Relaxed surfaces of La5Si4 (P41212)

Miller indices refer to the conventional cell with roughly a = 8.1 Å, c = 15.5 Å. A slab's termination, or an adsorbate's site, needn't be the most stable one. Unless it was free, the lattice is the bulk crystal's, which may come from another functional.

A (101) slab (40 La and 32 Si atoms, net moment 12.1 μB), relaxed in r2SCAN:
72
Lattice="8.048 0 0 0 17.6913 0 0 0 30.1698" pbc="T T F"
Si 2.469 9.844 8.213
Si 1.186 5.499 8.326
La 3.751 7.183 8.454
La 8.011 8.19 8.721
Si 6.451 14.048 9.136
La 5.033 11.252 9.209
La 2.989 3.371 9.494
La 0.981 12.256 9.456
Si 2.612 0.341 9.911
La 5.589 0.755 10.022
La 7.095 4.344 10.216
La 3.871 15.146 10.252
Si 1.651 6.241 10.558
La 0.181 16.152 10.55
Si 5.65 8.502 10.73
Si 0.75 1.574 10.866
La 2.495 9.333 11.16
Si 7.426 10.157 11.208
Si 3.357 12.349 11.665
La 6.507 13.231 12.018
Si 1.535 13.917 12.11
Si 4.7 3.118 12.182
La 4.225 6.336 12.401
Si 5.754 16.339 12.504
La 3.103 0.429 12.929
La 1.547 3.957 12.856
La 7.942 7.417 12.92
Si 6.469 4.435 13.27
La 7.057 1.378 13.414
La 5.07 10.216 13.393
La 0.965 11.303 13.865
Si 2.692 8.483 14.206
La 3.844 14.266 14.168
La 0.119 15.248 14.734
Si 5.441 16.879 14.87
Si 2.33 6.194 14.99
Si 6.354 12.56 15.18
Si 1.417 1.875 15.299
La 4.143 3.505 15.436
La 7.868 4.488 16.001
Si 6.716 10.271 15.964
La 4.989 7.451 16.304
La 1.046 8.538 16.777
La 3.033 17.376 16.756
Si 2.445 14.318 16.9
La 7.127 0.634 17.241
La 3.918 11.337 17.25
La 5.571 14.796 17.314
Si 1.73 2.414 17.666
La 0.201 12.418 17.769
Si 0.676 15.636 17.988
Si 5.559 4.836 18.06
La 2.483 5.523 18.152
Si 7.381 6.404 18.505
Si 3.402 8.596 18.961
La 6.519 9.42 19.01
Si 4.774 17.179 19.304
Si 1.626 10.252 19.44
La 4.205 2.602 19.62
Si 5.675 12.513 19.612
La 7.895 3.608 19.918
La 3.071 14.41 19.954
La 1.565 0.307 20.148
Si 6.636 0.722 20.259
La 5.005 6.498 20.714
La 7.013 15.383 20.676
Si 2.427 4.706 21.034
La 1.009 7.501 20.961
La 3.987 10.564 21.449
La 7.775 11.571 21.716
Si 5.21 13.254 21.844
Si 6.493 8.91 21.957

A (110) slab (40 La and 32 Si atoms, net moment 17.1 μB), relaxed in r2SCAN with the first 27 atoms held:
72
Lattice="11.3817 0 0 0 15.7547 0 0 0 26.8774" pbc="T T F"
La 5.691 0 11.321
La 9.285 0.835 11.289
La 2.097 14.92 11.289
Si 6.885 3.009 11.41
La 3.469 3.103 11.414
Si 0.144 3.253 11.426
Si 11.237 12.501 11.426
Si 4.496 12.745 11.41
La 7.912 12.651 11.414
Si 9.28 6.948 12.316
Si 2.101 8.807 12.316
La 6.28 5.9 12.665
La 5.102 9.855 12.665
La 0.846 5.916 12.922
La 10.536 9.839 12.922
Si 3.606 7.192 13.367
Si 7.775 8.563 13.367
La 9.192 3.939 13.511
La 2.19 11.816 13.511
Si 3.606 0.685 13.655
Si 7.775 15.069 13.655
La 0.846 1.961 14.1
La 10.536 13.793 14.1
La 6.28 1.977 14.357
La 5.102 13.777 14.357
Si 9.28 0.929 14.705
Si 2.101 14.825 14.705
La 3.497 4.054 8.019
La 7.884 11.701 8.019
Si 9.281 0.693 8.247
Si 2.101 15.062 8.247
La 6.564 1.928 8.447
La 4.818 13.827 8.447
La 0.574 1.925 8.625
La 10.808 13.83 8.625
Si 3.588 1.02 9.11
Si 7.794 14.734 9.11
Si 5.813 4.639 9.827
La 0 7.877 9.83
Si 5.568 11.116 9.827
Si 1.22 4.862 9.896
Si 10.162 10.892 9.896
La 9.158 4.766 10.024
La 2.224 10.989 10.024
La 3.685 7.06 10.229
La 7.696 8.695 10.229
La 9.302 6.986 15.641
La 2.08 8.769 15.641
Si 0.189 4.707 15.674
Si 6.847 4.85 15.668
La 5.691 7.877 15.653
Si 4.535 10.905 15.668
Si 11.193 11.047 15.674
La 3.491 4.779 15.839
La 7.891 10.976 15.839
La 3.595 0.941 16.821
La 7.787 14.813 16.821
Si 1.117 2.975 17.08
La 9.176 3.173 17.06
La 2.206 12.582 17.06
Si 10.264 12.78 17.08
La 0 0 17.168
Si 5.957 3.148 17.174
Si 5.424 12.607 17.174
Si 3.583 7.184 17.847
Si 7.799 8.571 17.847
La 0.773 5.949 18.495
La 10.608 9.805 18.495
La 6.459 5.841 18.573
La 4.923 9.914 18.573
Si 9.356 6.952 18.697
Si 2.026 8.802 18.697

A (116) slab (100 La and 80 Si atoms, net moment 19.2 μB), relaxed in r2SCAN:
180
Lattice="11.3817 0 0 0 37.6044 0 0 0 27.2164" pbc="T T F"
La 0.741 35.811 7.9
La 6.386 35.793 7.97
La 9.376 1.164 8.293
La 9.145 32.804 8.274
Si 0.794 32.92 8.319
La 5.682 1.57 8.506
Si 2.219 4.714 8.451
La 5.026 15.464 8.619
Si 7.812 3.662 8.672
La 10.475 15.489 8.671
Si 3.577 36.686 8.808
La 7.926 10.281 8.884
La 1.907 18.493 8.859
La 9.22 28.819 8.927
La 5.625 18.792 9.024
La 10.552 5.002 9.065
La 5.173 5.126 9.089
La 2.192 7.728 9.117
La 2.163 12.513 9.137
Si 6.28 33.21 9.072
Si 10.205 8.053 9.205
Si 10.226 12.563 9.238
Si 3.57 20.995 9.158
Si 5.492 8.115 9.322
Si 9.28 35.748 9.258
La 2.043 1.791 9.474
Si 5.17 12.779 9.539
Si 9.252 22.274 9.47
La 6.368 22.419 9.548
Si 1.135 25.4 9.516
Si 7.751 16.514 9.569
La 0.773 22.364 9.566
Si 6.021 25.423 9.643
La 9.254 25.319 9.676
Si 2.085 15.464 9.872
La 9.307 19.264 9.983
La 3.44 33.507 9.968
La 6.343 30.492 10.148
La 0.854 30.452 10.153
La 3.522 27.325 10.348
Si 0.216 27.468 10.303
Si 7.71 37.301 10.348
Si 7.02 27.421 10.524
La 3.559 23.786 10.604
Si 2.051 36.285 10.623
La 7.825 13.488 10.947
Si 3.659 17.06 10.856
Si 9.324 31.199 10.991
La 4.845 10.397 11.147
La 0.007 33.834 11.05
Si 11.235 7.182 11.183
La 7.897 7.254 11.153
La 10.8 10.275 11.19
Si 4.509 2.725 11.302
Si 4.45 7.218 11.323
Si 11.135 2.794 11.359
La 2.155 4.988 11.444
Si 9.32 16.28 11.428
La 7.852 2.764 11.508
Si 3.621 30.356 11.503
La 10.738 37.345 11.526
La 7.683 34.144 11.605
La 4.847 37.179 11.571
La 11.378 13.867 11.787
Si 0.316 20.126 11.823
Si 6.807 20.053 11.795
Si 2.103 11.431 12.043
La 3.541 20.095 12.028
Si 7.819 10.334 12.158
La 6.338 17 12.26
La 0.878 17.162 12.264
La 3.723 14.07 12.36
La 0.637 25.312 12.502
La 9.326 28.262 12.541
Si 1.24 22.24 12.647
Si 5.891 22.159 12.613
La 9.218 22.155 12.563
La 6.513 25.123 12.635
Si 2.087 31.991 12.567
Si 7.774 31.043 12.901
Si 3.604 26.063 13.238
La 5.69 28.591 13.196
Si 5.468 2.005 13.44
La 10.554 5.221 13.377
La 2.055 8.318 13.357
Si 9.29 11.938 13.369
La 2.206 2.023 13.487
Si 10.21 2.056 13.517
La 5.063 5.048 13.519
La 9.29 18.585 13.608
La 7.839 37.387 13.608
La 5.063 32.123 13.697
La 2.206 35.148 13.73
Si 10.21 35.115 13.699
Si 9.29 25.233 13.848
La 10.554 31.95 13.839
Si 5.468 35.166 13.777
La 2.055 28.852 13.859
La 5.69 8.579 14.02
Si 3.604 11.108 13.978
Si 7.774 6.127 14.316
Si 2.087 5.179 14.649
La 6.513 12.047 14.581
Si 1.24 14.931 14.569
Si 5.891 15.012 14.603
La 9.326 8.909 14.675
La 0.637 11.858 14.715
La 9.218 15.016 14.654
La 3.723 23.101 14.856
La 0.878 20.009 14.953
La 6.338 20.17 14.956
Si 7.819 26.837 15.059
La 3.541 17.075 15.188
Si 2.103 25.74 15.174
Si 0.316 17.045 15.393
Si 6.807 17.118 15.421
La 11.378 23.303 15.43
La 7.683 3.026 15.612
La 4.847 37.596 15.645
Si 3.621 6.815 15.713
La 7.852 34.406 15.708
La 10.738 37.43 15.69
Si 9.32 20.891 15.788
La 2.155 32.183 15.772
Si 4.45 29.953 15.894
Si 4.509 34.446 15.915
Si 11.135 34.377 15.857
La 10.8 26.896 16.027
Si 11.235 29.988 16.033
La 4.845 26.774 16.069
La 7.897 29.917 16.063
La 0.007 3.337 16.166
Si 9.324 5.971 16.225
La 7.825 23.683 16.269
Si 3.659 20.111 16.36
Si 2.051 0.886 16.593
La 3.559 13.385 16.613
Si 7.02 9.749 16.693
Si 0.216 9.703 16.913
La 3.522 9.845 16.869
Si 7.71 37.474 16.869
La 0.854 6.718 17.064
La 6.343 6.678 17.069
La 3.44 3.664 17.248
La 9.307 17.907 17.233
Si 2.085 21.707 17.344
La 9.254 11.852 17.541
Si 6.021 11.747 17.574
Si 7.751 20.656 17.647
Si 1.135 11.77 17.7
La 0.773 14.807 17.65
La 6.368 14.752 17.668
Si 9.252 14.897 17.747
Si 5.17 24.391 17.677
La 2.043 35.379 17.743
Si 5.492 29.056 17.894
Si 9.28 1.423 17.959
Si 10.226 24.608 17.978
Si 10.205 29.117 18.012
Si 6.28 3.96 18.144
Si 3.57 16.176 18.058
La 2.163 24.658 18.08
La 2.192 29.442 18.099
La 5.173 32.044 18.127
La 5.625 18.379 18.193
La 10.552 32.168 18.151
La 9.22 8.351 18.289
La 7.926 26.89 18.332
Si 3.577 0.485 18.409
La 1.907 18.677 18.357
La 10.475 21.682 18.546
Si 7.812 33.509 18.544
La 5.026 21.707 18.597
La 5.682 35.6 18.71
Si 2.219 32.457 18.765
Si 0.794 4.25 18.897
La 9.145 4.367 18.943
La 9.376 36.006 18.924
La 6.386 1.378 19.246
La 0.741 1.36 19.316

A (112) slab (60 La and 48 Si atoms, net moment 22.5 μB), relaxed in r2SCAN with the first 40 atoms held:
108
Lattice="11.3817 0 0 0 19.4359 0 0 0 29.5124" pbc="T T F"
La 7.788 2.429 12.433
La 7.881 6.246 12.45
La 9.192 15.963 12.45
La 7.788 10.062 12.466
La 6.28 18.049 12.912
La 0 10.721 12.981
La 0.846 17.911 13.13
Si 9.28 19.102 13.244
La 3.594 11.416 13.445
Si 10.187 4.262 13.609
La 2.221 4.341 13.66
Si 5.547 4.469 13.738
La 4.845 7.503 14.085
Si 3.606 18.685 14.238
Si 2.101 1.173 14.332
La 10.792 7.34 14.284
Si 2.085 8.798 14.472
Si 0.144 15.298 14.541
La 3.469 15.413 14.638
Si 6.885 15.486 14.697
Si 1.195 13.108 14.815
La 9.16 13.182 14.874
Si 7.775 0.36 15.04
Si 5.835 13.296 14.972
La 5.102 1.819 15.228
Si 7.792 7.985 15.18
Si 9.297 9.909 15.274
La 10.536 1.655 15.427
Si 11.237 4.689 15.774
La 7.912 4.818 15.852
Si 4.496 4.897 15.904
La 9.285 17.178 16.068
Si 3.59 9.492 16.269
La 6.537 10.683 16.382
La 5.691 17.874 16.531
La 0.589 10.546 16.6
La 2.097 18.532 17.046
La 2.19 2.913 17.063
La 2.097 6.73 17.079
La 3.501 12.631 17.063
La 3.355 19.275 7.988
La 2.323 5.842 8.209
La 0.606 1.9 8.418
La 5.828 14.22 8.545
La 6.457 2.049 8.598
Si 3.523 2.824 8.767
La 7.87 7.445 9.111
Si 4.564 7.591 9.078
Si 11.18 7.72 9.064
La 9.258 14.779 9.2
La 10.584 10.716 9.425
Si 9.266 2.448 9.675
La 5.004 10.62 9.656
Si 7.76 12.09 9.818
Si 5.781 18.668 9.764
Si 7.816 4.386 9.932
La 9.12 18.788 10.106
Si 1.226 18.862 10.083
Si 6.866 16.446 10.22
Si 0.144 16.671 10.332
Si 2.051 3.727 10.443
Si 3.6 13.261 10.501
La 3.441 16.548 10.542
La 10.745 5.126 10.643
La 4.923 4.951 10.734
Si 2.126 11.323 10.714
La 2.196 8.289 11.106
Si 5.614 8.04 11.172
Si 10.169 8.249 11.22
La 3.611 1.092 11.482
Si 9.305 12.759 11.609
La 0.871 14.021 11.745
La 0.02 1.788 11.928
La 6.253 13.842 11.987
La 0.549 14.685 17.514
La 5.709 7.336 17.575
La 6.595 14.584 17.778
Si 3.63 15.773 17.831
La 7.892 1.009 18.209
La 9.243 8.113 18.174
Si 4.457 0.924 18.308
Si 11.303 1.14 18.367
La 10.617 4.177 18.787
La 5.042 4.018 18.905
Si 7.822 17.362 18.943
Si 9.304 15.334 19
Si 7.718 5.42 19.059
Si 5.855 11.937 19.17
La 9.121 11.917 19.231
Si 6.803 9.72 19.32
La 3.448 9.801 19.413
Si 1.11 12.155 19.374
Si 2.109 4.81 19.618
Si 0.226 9.871 19.58
Si 2.105 16.409 19.615
La 10.855 17.926 19.748
Si 3.58 6.729 19.885
La 4.783 17.805 20.017
La 3.609 13.808 20.29
La 2.196 1.727 20.397
Si 5.649 1.326 20.461
Si 10.09 1.454 20.452
Si 9.224 6.137 20.754
La 0.681 7.184 20.929
La 0.158 14.591 21.019
La 6.478 7.335 21.082
La 7.965 3.392 21.388
La 7.987 19.02 21.571

A (110) slab (40 La and 32 Si atoms, net moment 17.7 μB), relaxed in r2SCAN with the first 30 atoms held:
72
Lattice="11.3817 0 0 0 15.7547 0 0 0 27.0217" pbc="T T F"
Si 6.885 3.009 11.41
La 3.469 3.103 11.414
Si 0.144 3.253 11.426
Si 11.237 12.501 11.426
Si 4.496 12.745 11.41
La 7.912 12.651 11.414
Si 9.28 6.948 12.316
Si 2.101 8.807 12.316
La 6.28 5.9 12.665
La 5.102 9.855 12.665
La 0.846 5.916 12.922
La 10.536 9.839 12.922
Si 3.606 7.192 13.367
Si 7.775 8.563 13.367
La 9.192 3.939 13.511
La 2.19 11.816 13.511
Si 3.606 0.685 13.655
Si 7.775 15.069 13.655
La 0.846 1.961 14.1
La 10.536 13.793 14.1
La 6.28 1.977 14.357
La 5.102 13.777 14.357
Si 9.28 0.929 14.705
Si 2.101 14.825 14.705
Si 0.144 4.624 15.595
La 3.469 4.774 15.608
Si 6.885 4.868 15.612
Si 4.496 10.887 15.612
La 7.912 10.981 15.608
Si 11.237 11.131 15.595
La 7.899 11.696 8.01
Si 9.32 0.849 8.346
Si 2.059 15.014 8.347
La 6.457 2.013 8.492
La 4.818 13.836 8.495
La 0.739 2 8.61
La 10.768 13.877 8.639
Si 7.803 14.841 9.116
Si 3.586 0.822 9.296
La 11.314 7.895 9.832
Si 5.589 11.132 9.826
Si 5.943 4.688 9.892
Si 10.157 10.916 9.888
La 9.164 4.712 9.992
Si 1.097 4.923 9.971
La 2.225 10.995 10.018
La 3.571 6.87 10.195
La 7.658 8.661 10.221
La 5.719 0.002 11.389
La 9.305 0.848 11.385
La 2.058 14.892 11.421
La 9.324 7.015 15.601
La 5.662 7.879 15.633
La 2.077 8.726 15.637
La 3.723 0.784 16.801
La 7.811 14.748 16.827
La 9.157 3.118 17.004
La 2.217 12.589 17.03
Si 1.225 3.038 17.134
Si 5.439 12.565 17.129
Si 10.285 12.801 17.051
La 0.068 0.017 17.19
Si 5.792 3.255 17.196
Si 7.795 8.699 17.726
Si 3.578 6.963 17.906
La 0.613 6 18.383
La 10.643 9.877 18.412
La 6.563 5.959 18.527
La 4.924 9.891 18.529
Si 9.323 7.137 18.674
Si 2.061 8.726 18.675
La 3.483 3.819 19.011

A (112) slab (60 La and 48 Si atoms, net moment 23.3 μB), relaxed in r2SCAN with the first 48 atoms held:
108
Lattice="11.3817 0 0 0 19.4359 0 0 0 30.5415" pbc="T T F"
Si 3.59 9.492 12.17
La 6.537 10.683 12.284
La 5.691 17.874 12.433
La 0.589 10.546 12.501
La 2.097 18.532 12.948
La 2.19 2.913 12.964
La 2.097 6.73 12.981
La 3.501 12.631 12.964
La 0.589 14.716 13.427
La 5.691 7.388 13.495
La 6.537 14.579 13.645
Si 3.59 15.77 13.758
La 9.285 8.084 13.959
Si 4.496 0.929 14.123
La 7.912 1.008 14.175
Si 11.237 1.137 14.253
La 10.536 4.171 14.6
La 5.102 4.007 14.798
Si 9.297 15.353 14.753
Si 7.792 17.276 14.847
Si 7.775 5.466 14.986
Si 5.835 11.966 15.055
La 9.16 12.08 15.153
Si 1.195 12.154 15.212
Si 6.885 9.775 15.33
La 3.469 9.849 15.389
Si 0.144 9.964 15.486
Si 2.085 16.463 15.555
Si 2.101 4.653 15.695
La 10.792 17.922 15.743
Si 3.606 6.577 15.789
La 4.845 17.758 15.942
Si 5.547 1.357 16.289
La 2.221 1.485 16.367
Si 10.187 1.564 16.418
La 3.594 13.846 16.582
Si 9.28 6.159 16.783
La 0.846 7.35 16.897
La 0 14.541 17.046
La 6.28 7.213 17.114
La 7.788 3.397 17.594
La 9.192 9.298 17.577
La 7.788 15.2 17.561
La 7.881 19.016 17.577
La 6.28 11.383 18.04
La 0 4.056 18.108
La 0.846 11.246 18.258
Si 9.28 12.437 18.371
La 11.238 1.62 7.918
La 9.059 16.238 8.513
La 7.85 2.598 8.709
La 6.311 18.057 8.947
La 0.81 17.972 9.182
Si 9.263 19.172 9.28
Si 10.364 4.198 9.487
Si 5.458 4.445 9.616
La 2.244 4.324 9.685
La 3.296 11.321 9.684
La 4.973 7.419 9.974
La 10.692 7.423 10.086
Si 3.572 18.609 10.192
Si 2.033 1.142 10.278
Si 0.026 15.243 10.26
Si 2.148 8.595 10.426
La 3.437 15.44 10.615
Si 6.914 15.498 10.568
Si 1.188 13.177 10.81
Si 5.799 13.284 10.801
La 9.148 13.146 10.89
Si 7.727 0.442 11.016
La 5.015 1.819 11.138
Si 7.827 7.973 11.251
La 10.567 1.685 11.37
Si 9.294 9.858 11.36
La 7.934 4.94 11.632
Si 11.259 4.807 11.667
Si 4.514 4.94 11.79
La 9.264 17.192 11.972
La 3.541 4.813 18.691
La 2.249 17.061 18.735
Si 10.181 17.007 18.751
Si 5.574 17.122 18.86
La 4.867 0.806 19.167
Si 3.584 12.071 19.174
La 10.7 0.69 19.427
Si 2.025 2.133 19.527
Si 2.137 14.025 19.452
Si 0.128 8.662 19.73
Si 6.869 8.746 19.742
Si 1.138 6.455 19.871
La 9.147 6.475 19.936
La 3.479 8.656 19.888
Si 5.913 6.57 20.065
Si 7.829 13.266 20.096
Si 7.706 1.399 20.29
Si 9.252 3.37 20.392
La 5.088 14.459 20.422
La 10.559 14.449 20.513
La 7.917 17.603 20.837
La 9.011 10.585 20.856
Si 11.308 17.39 20.905
Si 4.509 17.64 21.015
Si 3.593 2.65 21.314
La 6.36 3.955 21.465
La 0.827 3.994 21.585
La 2.023 0.05 21.857
La 2.303 15.915 22.156
La 5.606 0.679 22.58

A (106) slab (100 La and 80 Si atoms, net moment 26.1 μB), relaxed in r2SCAN with the first 82 atoms held:
180
Lattice="8.048 0 0 0 50.7934 0 0 0 30.166" pbc="T T F"
Si 3.383 4.21 12.229
La 7.866 38.805 12.285
Si 6.354 9.613 12.421
Si 2.448 17.29 12.361
Si 1.372 29.794 12.424
Si 5.396 20.517 12.749
Si 6.472 33.022 12.813
Si 2.33 40.699 12.752
La 3.842 11.507 12.888
Si 7.407 46.102 12.945
La 7.077 27.504 13.013
La 0.971 1.94 13.068
La 6.499 4.636 13.067
La 3.936 7.29 13.08
La 5.573 17.334 13.067
La 1.015 48.81 13.147
Si 5.718 14.083 13.15
La 7.033 23.068 13.259
La 4.206 34.974 13.518
Si 1.576 5.017 13.664
Si 4.665 25.176 13.674
La 4.112 30.841 13.682
Si 2.652 42.918 13.727
Si 6.676 50.536 13.943
La 0.088 11.819 13.988
Si 0.641 17.485 13.995
Si 5.6 37.644 14.006
La 0.182 7.686 14.152
La 3.009 19.593 14.41
Si 1.694 28.577 14.519
La 5.039 44.644 14.523
La 1.549 25.326 14.603
La 7.96 35.37 14.59
La 2.475 38.024 14.603
La 4.995 40.721 14.601
La 3.053 15.156 14.656
Si 3.383 47.352 14.725
La 7.866 31.154 14.781
Si 6.354 1.962 14.917
Si 2.448 9.639 14.857
Si 1.372 22.143 14.92
Si 5.396 12.866 15.246
Si 2.33 33.048 15.249
Si 6.472 25.371 15.309
La 3.842 3.856 15.385
Si 7.407 38.451 15.441
La 7.077 19.853 15.51
Si 5.718 6.432 15.646
La 5.573 9.683 15.563
La 1.015 41.159 15.643
La 0.971 45.082 15.564
La 6.499 47.778 15.563
La 3.936 50.432 15.576
La 7.033 15.417 15.756
La 4.206 27.323 16.014
Si 4.665 17.525 16.17
La 4.112 23.19 16.178
Si 2.652 35.267 16.223
Si 1.576 48.159 16.16
Si 6.676 42.885 16.439
La 0.088 4.168 16.484
Si 0.641 9.834 16.492
Si 5.6 29.993 16.502
La 0.182 0.035 16.648
La 3.009 11.942 16.907
Si 1.694 20.926 17.016
La 5.039 36.993 17.019
La 1.549 17.675 17.099
La 7.96 27.719 17.086
La 2.475 30.373 17.099
La 4.995 33.07 17.098
La 3.053 7.505 17.152
Si 3.383 39.701 17.221
La 7.866 23.502 17.278
Si 2.448 1.988 17.353
Si 1.372 14.492 17.417
Si 6.354 45.104 17.413
Si 5.396 5.215 17.742
Si 2.33 25.397 17.745
Si 6.472 17.72 17.805
Si 7.407 30.799 17.937
La 3.842 46.998 17.881
La 3.974 50.353 8.499
La 4.004 46.225 9.012
Si 5.538 2.096 9.149
Si 5.988 48.425 9.054
Si 1.023 32.805 9.321
La 3.05 34.948 9.447
La 2.488 2.505 9.548
La 5.087 9.399 9.541
La 0.944 40.696 9.571
La 7.901 50.684 9.62
Si 1.7 43.806 9.697
La 5.057 5.216 9.832
La 7.933 46.356 9.76
La 3.111 30.577 9.915
Si 3.067 7.498 10.029
Si 3.465 11.913 9.958
Si 1.416 37.506 9.981
Si 6.114 17.129 10.185
Si 2.256 48.361 10.301
La 4.016 19.265 10.351
Si 7.384 2.895 10.508
La 6.519 12.386 10.467
La 6.005 25.091 10.512
La 7.211 35.071 10.478
La 7.069 30.84 10.629
La 0.96 5.603 10.707
La 1.059 9.667 10.671
La 3.868 14.968 10.69
Si 5.196 28.435 10.716
Si 5.599 21.873 10.79
Si 6.271 40.676 10.784
La 4.126 42.666 11.003
Si 1.573 12.765 11.192
Si 4.678 32.881 11.196
Si 2.59 50.621 11.192
La 4.101 38.484 11.267
Si 6.717 7.437 11.391
La 7.957 19.409 11.412
Si 5.546 45.327 11.521
La 0.115 15.399 11.693
Si 0.622 25.076 11.666
La 2.881 27.143 11.954
Si 1.754 36.2 11.982
La 5.043 48.417 12.045
La 4.987 1.5 12.068
La 7.957 43.061 12.086
La 2.436 45.685 12.125
La 3.025 22.816 12.22
La 1.511 33.035 12.222
La 5.535 1.974 17.944
La 7.049 12.194 17.946
La 6.46 40.118 18.041
La 0.963 33.509 18.098
La 1.019 37.386 18.121
La 3.933 42.742 18.08
La 6.905 7.866 18.212
Si 5.778 49.602 18.184
Si 4.646 9.933 18.5
La 4.139 19.61 18.473
Si 1.522 40.476 18.645
La 3.933 15.601 18.754
Si 2.693 27.573 18.774
La 0.077 47.319 18.899
Si 0.654 2.129 18.97
Si 5.597 22.245 18.974
Si 6.614 35.182 18.974
La 0.102 43.137 19.163
Si 1.172 6.575 19.45
Si 1.575 13.136 19.376
Si 2.247 45.127 19.382
La 3.045 4.17 19.537
La 7.892 20.042 19.476
La 5.083 25.343 19.495
La 4.984 29.407 19.459
La 1.981 9.918 19.654
La 2.495 22.623 19.699
Si 3.36 32.114 19.658
La 3.187 50.732 19.688
La 8.04 15.744 19.815
Si 6.28 37.442 19.865
Si 2.09 17.88 19.981
Si 7.091 27.511 20.137
Si 7.489 23.096 20.208
Si 5.441 48.297 20.185
La 7.135 4.433 20.251
La 1.033 29.793 20.334
La 3.909 39.446 20.406
La 3.877 35.119 20.546
Si 5.724 41.997 20.469
La 1.063 25.611 20.625
La 6.512 32.505 20.618
La 4.968 45.106 20.595
La 7.075 0.062 20.719
Si 5.047 2.204 20.845
Si 1.514 32.913 21.017
Si 1.964 37.378 21.112
La 8.028 39.578 21.154
La 7.998 35.449 21.667

A (103) slab (60 La and 48 Si atoms, net moment 23.5 μB), relaxed in r2SCAN:
108
Lattice="8.048 0 0 0 28.8297 0 0 0 28.6312" pbc="T T F"
La 6.247 6.113 8.079
La 5.091 22.597 8.084
La 3.965 16.951 8.185
Si 5.572 19.541 8.19
La 2.478 20.109 8.405
La 3.053 8.906 8.685
Si 1.411 11.355 8.665
La 0.937 23.377 8.8
Si 5.686 3.341 9.1
Si 0.839 6.837 9.086
Si 6.482 25.14 9.13
Si 5.954 15.275 9.241
La 7.906 17.543 9.24
La 4.001 0.784 9.304
Si 7.398 20.722 9.273
La 3.956 12.951 9.586
Si 6.122 27.465 9.637
La 7.184 9.479 9.735
La 3.081 4.729 10.162
La 7.969 1.175 10.273
La 7.996 13.45 10.338
Si 2.287 15.49 10.473
Si 3.304 22.279 10.595
Si 4.776 7.334 10.832
Si 2.602 17.868 10.763
La 3.896 25.519 10.764
Si 1.788 10.855 10.962
La 7.074 5.21 11.172
La 4.994 19.693 11.164
Si 5.367 2.594 11.334
La 6.507 22.953 11.428
La 0.119 26.182 11.556
Si 2.412 28.282 11.617
Si 1.551 23.485 11.791
La 1.612 7.747 11.89
La 0.955 20.36 11.975
La 5.081 15.888 12.11
Si 5.636 12.728 12.36
Si 6.496 7.982 12.464
La 5.531 28.528 12.48
La 4.255 10.057 12.639
Si 1.437 4.768 12.954
La 2.477 13.335 12.987
La 2.972 2.136 13.118
La 1.07 16.6 13.142
Si 0.601 0.031 13.173
Si 6.707 18.422 13.4
Si 5.695 25.389 13.373
Si 7.432 13.896 13.518
La 7.99 10.719 13.565
Si 6.364 20.812 13.811
La 3.84 22.794 13.765
La 4.169 6.063 13.889
La 7.054 2.693 14.125
La 3.03 26.788 14.506
La 0.145 23.418 14.742
Si 2.34 8.669 14.82
La 7.864 6.688 14.866
Si 3.408 15.586 15.113
La 3.966 18.763 15.067
Si 2.683 11.06 15.231
Si 1.671 4.093 15.258
Si 4.625 0.621 15.458
La 5.094 12.882 15.489
La 6.996 27.345 15.513
La 6.501 16.147 15.644
Si 5.461 24.714 15.677
La 0.231 19.424 15.993
La 1.507 0.954 16.152
Si 2.472 21.499 16.167
Si 1.612 16.754 16.271
La 1.057 13.594 16.521
La 4.979 9.121 16.657
La 5.636 21.734 16.742
Si 5.575 5.997 16.84
Si 6.436 1.199 17.014
La 4.143 3.3 17.075
La 2.483 6.528 17.203
Si 1.343 26.887 17.297
La 0.97 9.788 17.467
La 3.05 24.271 17.459
Si 5.812 18.627 17.67
Si 0.752 22.147 17.799
La 7.92 3.963 17.867
Si 6.626 11.614 17.868
Si 7.328 7.202 18.036
Si 6.311 13.991 18.158
La 3.972 16.032 18.294
La 3.945 28.306 18.358
La 7.105 24.753 18.469
La 3.16 20.003 18.896
Si 2.098 2.017 18.995
La 7.98 16.53 19.045
La 8.025 28.697 19.327
Si 3.374 8.76 19.358
La 3.882 11.938 19.391
Si 1.93 14.207 19.39
Si 2.458 4.342 19.502
Si 4.863 22.644 19.545
Si 1.662 26.14 19.532
La 4.961 6.104 19.831
La 7.077 20.575 19.946
Si 5.436 18.126 19.966
La 6.502 9.373 20.227
Si 1.548 9.94 20.441
La 7.989 12.53 20.446
La 1.067 6.885 20.547
La 2.223 23.368 20.552
